Relaxed structures from a DFT study of interstitial Cu at the Ga core of the 90° Shockley partial in GaAs (F-43m)

They can include metastable forms and reference structures, such as a clean host or a free molecule. Learned potentials proposed many of the starting structures, and made any amorphous part.

The defect in the dipole's cell (As288CuGa288, charge +3), relaxed in r2SCAN:
577
Lattice="19.6274 -19.6999 0.0151 21.968 19.6999 -0.0305 0 0 16.0337" pbc="T T T"
As 15.681 -13.531 0.011
As 22.618 -13.528 0.007
Ga 17.998 -12.705 0.011
Ga 24.895 -12.667 0.007
As 10.983 -10.264 0.019
As 17.968 -10.245 0.009
As 24.878 -10.23 0.006
Ga 13.311 -9.421 0.007
Ga 20.285 -9.428 0.007
Ga 27.183 -9.435 0.002
As 20.322 -6.971 0.007
As 27.202 -6.99 0.005
Ga 8.585 -6.173 0.01
Ga 29.505 -6.196 0.021
Ga 15.697 -6.144 0.008
Ga 22.639 -6.149 0.004
As 15.823 -3.681 0.013
As 22.761 -3.69 0.001
As 29.561 -3.741 0.011
Ga 18.189 -2.863 0.006
Ga 25.082 -2.863 -0.005
As 3.391 -0.434 0.018
As 18.51 -0.416 0.03
Ga 20.847 0.428 0.004
As 35.448 2.825 0
As 21.149 2.873 -0.001
Ga 23.484 3.706 -0.005
Ga 37.756 3.712 -0.015
Ga 16.752 3.823 -0.006
As 30.605 6.097 0.028
As 16.748 6.238 0.005
As 23.588 6.159 -0.003
Ga 32.942 6.945 -0.003
Ga 12.154 7.016 -0.012
Ga 19.043 7.023 -0.004
Ga 25.918 6.965 0
As 12.142 9.436 -0.006
As 25.946 9.426 -0.005
As 19.038 9.459 0.001
Ga 14.441 10.224 0.029
Ga 28.271 10.235 0.006
Ga 21.334 10.273 -0.009
As 21.281 12.723 -0.014
As 28.236 12.7 -0.013
Ga 16.693 13.471 -0.011
Ga 23.58 13.535 -0.019
Ga 18.848 16.802 -0.025
Ga 30.591 3.612 0.082
As 14.407 12.657 0.069
Ga 31.873 -3.014 0.214
As 32.431 -0.626 0.72
As 34.724 -0.617 1.736
Cu 10.693 0.636 1.74
As 12.199 -3.571 1.936
As 28.79 -0.478 1.946
Ga 24.328 0.425 1.934
As 10.997 2.949 1.886
As 16.983 -16.815 2.009
Ga 19.282 -15.978 2.012
As 19.169 -13.528 2.011
As 26.048 -13.496 1.999
Ga 14.471 -12.749 2.016
Ga 21.468 -12.704 2.01
As 14.467 -10.265 2.013
As 21.438 -10.253 2.009
As 28.31 -10.251 2.009
Ga 30.619 -9.495 2.009
Ga 9.815 -9.422 2.027
Ga 16.798 -9.433 2.016
Ga 23.738 -9.427 2.011
As 30.607 -7.073 2.011
As 16.838 -6.962 2.021
As 23.768 -6.978 2.007
As 9.821 -6.93 2.013
Ga 19.176 -6.151 2.013
Ga 26.074 -6.174 2.005
Ga 12.161 -6.071 1.977
As 4.994 -3.706 2.013
As 19.3 -3.69 2.018
As 26.166 -3.719 1.998
Ga 35.106 -3.034 2.006
Ga 7.321 -2.904 2.036
Ga 21.641 -2.859 2.002
Ga 28.469 -2.933 2.012
Ga 14.625 -2.81 1.969
As 6.889 -0.436 2.01
As 14.98 -0.357 2.011
As 21.968 -0.412 1.989
Ga 4.512 0.43 2.003
Ga 17.367 0.432 2.018
Ga 39.267 0.433 1.968
As 4.234 2.882 1.992
As 17.717 2.876 2.011
As 24.641 2.869 1.987
Ga 34.157 3.569 2.005
Ga 20.035 3.701 2.007
Ga 27.015 3.663 1.996
Ga 6.481 3.772 1.952
Ga 13.254 3.822 1.97
As 27.091 6.13 1.999
As 34.104 6.068 1.993
As 13.278 6.24 2
As 20.133 6.155 2.003
Ga 29.438 6.927 2.038
Ga 8.705 7.024 1.983
Ga 15.587 7 2.011
Ga 22.443 6.983 2.002
As 15.586 9.43 2.027
As 22.472 9.439 1.999
As 29.46 9.414 2.012
Ga 17.88 10.248 2.008
Ga 24.786 10.254 1.998
As 17.833 12.693 2.006
As 24.748 12.715 1.99
Ga 20.118 13.525 1.994
Ga 27.063 13.529 1.993
As 20.003 15.978 1.98
Ga 22.281 16.815 1.975
As 21.959 19.273 1.978
Ga 32.892 -6.296 2.116
As 31.712 2.768 2.135
As 32.854 -3.868 2.239
Ga 31.034 0.394 2.451
As 11.36 -0.339 3.78
As 38.073 -0.43 3.908
Ga 27.645 0.402 3.901
Ga 35.688 0.415 3.874
Ga 9.954 3.792 3.926
As 20.444 -16.82 4.013
Ga 22.725 -15.979 4.016
As 15.677 -13.542 4.014
As 22.618 -13.535 4.015
Ga 17.996 -12.714 4.013
Ga 24.902 -12.708 4.014
As 10.981 -10.277 4.026
As 17.97 -10.255 4.013
As 24.867 -10.269 4.013
Ga 27.16 -9.469 4.013
Ga 13.302 -9.405 4.01
Ga 20.287 -9.437 4.012
As 20.326 -6.98 4.01
As 27.159 -7.041 4.011
As 13.32 -6.912 3.998
Ga 29.468 -6.33 4.015
Ga 22.64 -6.154 4.008
Ga 8.648 -6.082 4.021
Ga 15.67 -6.101 4.013
As 29.46 -3.918 4
As 36.236 -3.766 4.029
As 22.758 -3.7 4.002
As 8.654 -3.573 4.017
As 15.751 -3.623 4.015
Ga 3.78 -2.897 4.013
Ga 25.075 -2.88 3.999
Ga 11.079 -2.782 3.997
Ga 18.142 -2.845 4.008
As 3.445 -0.436 4.009
As 18.447 -0.397 4.039
As 25.346 -0.428 3.971
Ga 1.117 0.427 3.993
Ga 20.83 0.425 4
Ga 13.823 0.464 4.014
Ga 7.609 0.648 4.014
As 28.153 2.823 4.022
As 14.265 2.897 3.981
As 21.155 2.87 4.004
As 35.419 2.857 3.993
As 7.636 3.035 3.988
Ga 16.592 3.698 4.007
Ga 23.493 3.699 3.994
Ga 37.755 3.701 3.975
As 16.681 6.148 4.015
As 9.858 6.221 3.98
As 23.597 6.158 4
Ga 32.942 6.93 4.007
Ga 12.15 7.028 4.004
Ga 18.99 6.967 4.005
Ga 25.928 6.973 4
As 12.133 9.45 4.013
As 19.014 9.417 4.007
As 25.964 9.442 3.999
Ga 14.446 10.203 4.04
Ga 21.314 10.249 4.003
Ga 28.293 10.267 4.008
As 21.271 12.704 3.997
As 28.285 12.751 3.995
Ga 16.691 13.486 4.018
Ga 23.571 13.523 3.993
As 23.453 15.98 3.981
Ga 18.85 16.819 3.977
Ga 30.573 3.603 4.13
As 30.598 6.088 4.071
As 14.423 12.629 4.079
Ga 31.668 -3.042 4.242
As 31.152 -0.64 4.769
As 28.85 -0.626 5.759
As 34.775 -0.481 5.921
Ga 39.242 0.424 5.92
Ga 10.856 0.621 5.896
As 16.965 -16.822 6.012
Ga 19.273 -15.989 6.015
As 19.161 -13.536 6.019
As 26.056 -13.496 6.025
Ga 14.508 -12.706 6.018
Ga 21.465 -12.715 6.021
As 21.431 -10.263 6.018
As 28.316 -10.255 6.014
As 14.485 -10.238 6.009
Ga 30.617 -9.475 6.035
Ga 9.814 -9.424 6.03
Ga 16.811 -9.418 6.011
Ga 23.731 -9.441 6.015
As 16.847 -6.954 6.001
As 23.756 -6.994 6.014
As 30.605 -7.05 6.04
As 9.819 -6.931 6.029
Ga 26.061 -6.207 6.018
Ga 12.164 -6.091 6.022
Ga 19.182 -6.147 6.007
As 26.127 -3.762 6.011
As 5 -3.708 6.012
As 19.304 -3.69 5.996
As 12.211 -3.6 6.026
Ga 28.425 -3.029 5.985
Ga 7.322 -2.893 5.999
Ga 21.644 -2.862 6.001
Ga 35.078 -2.943 6.015
Ga 14.613 -2.779 6.047
As 6.904 -0.423 6.046
As 21.959 -0.415 5.993
Ga 4.536 0.435 6
Ga 17.269 0.433 6.041
Ga 24.29 0.436 5.984
As 4.253 2.885 6.001
As 17.691 2.869 6.013
As 24.622 2.877 6.004
As 10.983 3.014 6.004
Ga 20.019 3.693 6.002
Ga 26.98 3.691 5.998
Ga 34.237 3.686 6.035
Ga 6.503 3.773 6.039
Ga 13.298 3.793 6.014
As 34.157 6.147 6.01
As 13.274 6.216 6.007
As 20.126 6.15 6.008
As 27.079 6.15 6.011
Ga 8.717 7.014 5.993
Ga 15.582 6.988 6.025
Ga 22.441 6.975 6.003
Ga 29.422 6.956 6.047
As 15.585 9.421 6.042
As 22.472 9.434 6.005
As 29.454 9.432 6.021
Ga 17.881 10.232 6.012
Ga 24.787 10.249 6.003
As 17.843 12.674 6.009
As 24.751 12.712 5.996
Ga 20.121 13.531 5.999
Ga 27.067 13.526 5.996
As 20.007 15.988 5.985
Ga 22.287 16.823 5.984
As 21.97 19.282 5.952
Ga 32.901 -6.286 6.093
As 14.829 -0.315 6.132
As 31.912 2.821 6.148
As 32.867 -3.855 6.171
Ga 32.55 0.44 6.457
As 10.181 -0.462 7.919
As 25.503 -0.423 7.922
Ga 27.899 0.415 7.889
Ga 35.927 0.391 7.875
As 20.443 -16.821 8.016
Ga 22.727 -15.986 8.025
As 15.681 -13.532 8.025
As 22.628 -13.534 8.022
Ga 17.998 -12.704 8.023
Ga 24.906 -12.674 8.022
As 10.982 -10.264 8.039
As 17.967 -10.245 8.019
As 24.882 -10.235 8.02
Ga 13.313 -9.431 8.019
Ga 20.285 -9.428 8.019
Ga 27.188 -9.444 8.023
As 13.353 -6.955 8.001
As 20.321 -6.971 8.015
As 27.204 -6.996 8.024
Ga 8.591 -6.158 8.035
Ga 29.505 -6.198 8.037
Ga 15.698 -6.14 8.01
Ga 22.639 -6.149 8.015
As 36.229 -3.79 8.002
As 8.505 -3.693 8.037
As 15.82 -3.677 7.995
As 22.761 -3.691 8.007
As 29.56 -3.743 8.029
Ga 3.813 -2.877 8.026
Ga 10.839 -2.881 7.965
Ga 18.184 -2.862 8.005
Ga 25.082 -2.863 8.005
As 3.496 -0.415 8.034
As 18.505 -0.416 7.979
As 38.224 -0.437 7.955
Ga 1.127 0.424 7.998
Ga 20.841 0.427 7.979
As 35.449 2.825 8.016
As 7.648 2.923 8.022
As 21.145 2.872 8.006
As 28.191 2.852 7.978
As 14.382 3.011 8.034
Ga 23.481 3.707 8.005
Ga 37.758 3.712 8
Ga 9.885 3.826 8.03
Ga 16.669 3.767 8.026
As 30.605 6.097 8.045
As 9.856 6.239 8.002
As 16.724 6.198 8.028
As 23.587 6.16 8.011
Ga 32.94 6.946 8.015
Ga 12.157 7.014 8.015
Ga 19.021 7.001 8.016
Ga 25.917 6.968 8.015
As 12.141 9.434 8.014
As 19.031 9.445 8.019
As 25.948 9.429 8.013
Ga 14.441 10.221 8.048
Ga 28.273 10.241 8.025
Ga 21.329 10.268 8.009
As 21.285 12.723 8.004
As 28.242 12.709 8.01
Ga 16.692 13.471 8.006
Ga 23.587 13.541 8.001
As 23.477 15.999 7.988
Ga 18.849 16.801 7.991
Ga 7.912 0.477 8.09
Ga 30.591 3.612 8.098
As 14.407 12.655 8.087
Ga 31.871 -3.015 8.231
Ga 13.884 0.632 8.279
As 32.427 -0.626 8.738
Ga 11.702 0.608 9.464
As 34.721 -0.616 9.751
As 12.259 -3.597 9.91
Ga 24.338 0.426 9.932
As 16.987 -16.814 10.02
Ga 19.286 -15.978 10.022
As 19.17 -13.527 10.023
As 26.05 -13.492 10.019
Ga 14.472 -12.75 10.032
Ga 21.47 -12.704 10.022
As 14.468 -10.268 10.028
As 21.437 -10.252 10.021
As 28.314 -10.261 10.031
Ga 30.617 -9.491 10.026
Ga 9.818 -9.41 10.047
Ga 16.8 -9.435 10.026
Ga 23.736 -9.425 10.023
As 30.605 -7.07 10.028
As 16.841 -6.966 10.024
As 23.765 -6.975 10.02
As 9.83 -6.913 10.036
Ga 19.178 -6.152 10.021
Ga 26.07 -6.169 10.018
Ga 12.182 -6.085 9.979
As 5.02 -3.683 10.04
As 19.307 -3.692 10.016
As 26.161 -3.715 10.012
Ga 35.104 -3.033 10.021
Ga 21.647 -2.858 10.009
Ga 28.466 -2.932 10.027
Ga 14.7 -2.814 9.992
As 28.783 -0.476 9.961
As 15.228 -0.398 10.036
As 21.985 -0.411 9.967
Ga 17.523 0.424 10.027
Ga 39.28 0.435 9.967
As 4.237 2.878 10.018
As 11.016 2.932 9.975
As 17.74 2.878 10.023
As 24.647 2.872 9.995
Ga 34.157 3.568 10.021
Ga 20.046 3.709 10.018
Ga 27.019 3.666 10.008
Ga 6.477 3.779 9.995
Ga 13.252 3.856 10.009
As 27.094 6.135 10.013
As 34.104 6.068 10.009
As 20.142 6.161 10.019
As 13.291 6.263 10.031
Ga 8.713 7.009 10.011
Ga 15.599 7.007 10.032
Ga 22.45 6.99 10.017
As 15.592 9.436 10.046
As 22.478 9.447 10.016
As 29.465 9.421 10.029
Ga 17.884 10.252 10.024
Ga 24.792 10.265 10.015
As 17.837 12.696 10.022
As 24.76 12.727 10.009
Ga 20.122 13.528 10.009
Ga 27.076 13.551 10.016
As 20.008 15.981 9.994
Ga 22.286 16.818 9.988
As 21.977 19.277 9.966
Ga 32.892 -6.295 10.133
Ga 7.337 -2.825 10.074
Ga 4.61 0.431 10.058
Ga 29.441 6.933 10.055
As 6.983 -0.363 10.166
As 31.711 2.767 10.151
As 32.853 -3.867 10.256
Ga 31.029 0.395 10.467
As 11.834 -0.388 11.742
As 38.08 -0.427 11.912
Ga 27.639 0.403 11.917
Ga 35.693 0.416 11.885
As 20.433 -16.818 12.028
Ga 22.713 -15.977 12.032
As 15.678 -13.541 12.031
As 22.612 -13.532 12.029
Ga 17.997 -12.712 12.027
Ga 24.894 -12.7 12.027
As 10.985 -10.275 12.042
As 17.969 -10.253 12.028
As 24.861 -10.261 12.027
Ga 27.154 -9.459 12.022
Ga 13.307 -9.406 12.027
Ga 20.286 -9.433 12.027
As 20.322 -6.976 12.026
As 27.155 -7.033 12.024
As 13.331 -6.916 12.012
Ga 29.465 -6.326 12.031
Ga 15.688 -6.126 12.03
Ga 22.637 -6.15 12.024
Ga 8.671 -6.025 12.043
As 29.457 -3.915 12.017
As 36.237 -3.763 12.044
As 15.799 -3.658 12.029
As 22.754 -3.694 12.018
As 8.699 -3.502 12.043
Ga 3.773 -2.887 12.027
Ga 18.185 -2.855 12.024
Ga 25.071 -2.875 12.014
Ga 11.19 -2.781 11.956
As 3.418 -0.43 12.002
As 18.597 -0.416 12.034
As 25.335 -0.422 11.987
Ga 1.104 0.428 11.992
Ga 14.138 0.429 12.039
Ga 20.927 0.427 12.01
As 28.151 2.824 12.038
As 14.322 2.896 11.987
As 21.184 2.878 12.011
As 35.42 2.857 12.007
As 7.566 3.007 12.028
Ga 16.625 3.709 12.02
Ga 23.511 3.708 12.006
Ga 37.756 3.702 11.989
Ga 9.854 3.773 11.957
As 9.873 6.208 12.013
As 16.703 6.157 12.031
As 23.61 6.167 12.013
Ga 32.943 6.932 12.023
Ga 12.152 7.045 12.025
Ga 19.006 6.976 12.022
Ga 25.938 6.984 12.015
As 19.021 9.424 12.023
As 12.132 9.462 12.031
As 25.975 9.454 12.014
Ga 21.319 10.254 12.019
Ga 28.305 10.287 12.024
As 21.273 12.708 12.013
As 28.307 12.775 12.013
Ga 16.692 13.489 12.032
Ga 23.572 13.527 12.008
As 23.45 15.982 11.996
Ga 18.851 16.821 11.99
Ga 30.573 3.604 12.146
As 30.599 6.09 12.087
Ga 14.447 10.208 12.056
As 14.424 12.633 12.095
Ga 7.946 0.613 12.243
Ga 31.666 -3.04 12.259
As 31.148 -0.638 12.786
Ga 10.188 0.536 13.251
As 28.845 -0.624 13.777
As 34.781 -0.479 13.936
Ga 39.233 0.423 13.931
As 16.958 -16.822 14.028
Ga 19.264 -15.987 14.031
As 19.157 -13.534 14.036
As 26.037 -13.478 14.043
Ga 14.509 -12.704 14.037
Ga 21.46 -12.711 14.035
As 21.428 -10.259 14.036
As 14.485 -10.235 14.031
As 28.308 -10.238 14.022
Ga 9.82 -9.415 14.043
Ga 16.814 -9.422 14.034
Ga 23.728 -9.436 14.032
As 16.85 -6.96 14.031
As 23.752 -6.989 14.032
As 9.833 -6.918 14.041
Ga 26.057 -6.201 14.034
Ga 12.182 -6.079 14.035
Ga 19.185 -6.149 14.032
As 26.123 -3.756 14.028
As 4.992 -3.713 14.021
As 19.313 -3.691 14.03
As 12.253 -3.581 14.037
Ga 28.422 -3.027 14.003
Ga 21.652 -2.858 14.027
Ga 35.08 -2.941 14.031
Ga 7.297 -2.842 14.018
As 21.974 -0.411 14.041
Ga 4.422 0.43 14.033
Ga 17.488 0.432 14.032
Ga 24.301 0.438 14.018
As 4.219 2.889 14.023
As 17.749 2.884 14.018
As 24.626 2.881 14.025
Ga 20.06 3.706 14.012
Ga 26.983 3.694 14.017
Ga 6.464 3.794 14.035
Ga 13.304 3.798 13.989
As 34.158 6.147 14.025
As 13.278 6.221 14.015
As 20.146 6.161 14.024
As 27.082 6.154 14.028
Ga 8.695 7.036 13.991
Ga 15.589 6.992 14.033
Ga 22.456 6.982 14.018
As 22.478 9.438 14.021
As 29.46 9.438 14.036
Ga 17.883 10.235 14.026
Ga 24.791 10.251 14.018
As 17.842 12.676 14.024
As 24.75 12.711 14.011
Ga 20.119 13.532 14.014
Ga 27.063 13.528 14.007
As 20.001 15.988 14
Ga 22.279 16.823 13.996
As 21.954 19.282 13.956
Ga 30.613 -9.468 14.052
As 30.604 -7.044 14.057
Ga 32.901 -6.282 14.109
Ga 14.681 -2.821 14.061
As 6.696 -0.421 14.056
As 15.152 -0.383 14.07
As 11 2.904 14.053
Ga 34.239 3.686 14.05
Ga 29.425 6.96 14.063
As 15.586 9.425 14.057
As 32.867 -3.852 14.187
As 31.913 2.821 14.164
Ga 32.553 0.441 14.471
As 10.038 -0.557 15.676
Ga 11.826 1.046 15.659
Ga 27.899 0.416 15.913
Ga 35.93 0.39 15.894
As 20.425 -16.82 16.038
Ga 22.706 -15.978 16.036
As 13.347 -6.94 16.031
As 36.228 -3.79 16.019
As 8.497 -3.71 16.031
Ga 3.791 -2.887 16.03
Ga 10.843 -2.905 15.975
As 25.503 -0.423 15.956
As 38.227 -0.435 15.976
Ga 1.058 0.422 16.029
Ga 7.805 0.487 15.995
Ga 14.182 0.709 16.006
As 7.634 2.936 16.002
As 28.19 2.853 15.998
As 14.469 3.106 16.018
Ga 9.856 3.882 16.01
As 9.84 6.282 15.993
As 23.46 15.991 16.003
